Relaxed point defects in MgTa2O6 (Pbcn)

Each is one defect in a periodic cell, named by the atoms that it adds and removes. Nearby atoms may have rearranged, and its site needn't be the most stable one. Unless it was free, the lattice is the bulk crystal's, which may come from another functional.

One interstitial He atom (HeMg4O24Ta8), relaxed in r2SCAN with the lattice free:
37
Lattice="14.38 0 -0.0432 -14.3648 0 -4.9915 -14.3801 5.6987 0.0432" pbc="T T T"
O -12.869 2.174 -4.665
O -17.933 2.114 -4.569
O -8.309 2.178 -4.582
O -18.092 4.974 -4.568
O -13.184 5.003 -4.574
O -22.925 5.082 -4.622
Mg 0.002 0.84 -3.791
Ta -9.457 1.003 -3.815
Mg -7.188 3.745 -3.77
Ta -11.996 3.843 -3.813
Ta -4.919 1.003 -3.724
He -14.378 3.296 -3.748
Ta -16.759 3.843 -3.683
O -6.067 2.178 -2.958
O -10.822 2.114 -2.927
O -1.506 2.174 -2.874
O -15.571 5.003 -2.922
O -10.663 4.974 -2.928
O -20.211 5.082 -2.831
O 5.825 0.579 -2.199
O 1.133 0.64 -2.098
O -3.732 0.683 -2.082
O -12.898 3.438 -2.126
O -8.318 3.488 -2.064
O -3.57 3.541 -2.106
Ta 2.331 1.793 -1.347
Mg -7.195 1.919 -1.252
Ta -9.46 4.666 -1.287
Ta -2.341 1.793 -1.201
Ta -4.93 4.666 -1.217
Mg -14.385 4.77 -1.231
O 3.722 0.683 -0.466
O -1.144 0.64 -0.45
O 8.544 0.579 -0.392
O -1.492 3.438 -0.379
O -6.072 3.488 -0.441
O 3.56 3.541 -0.442
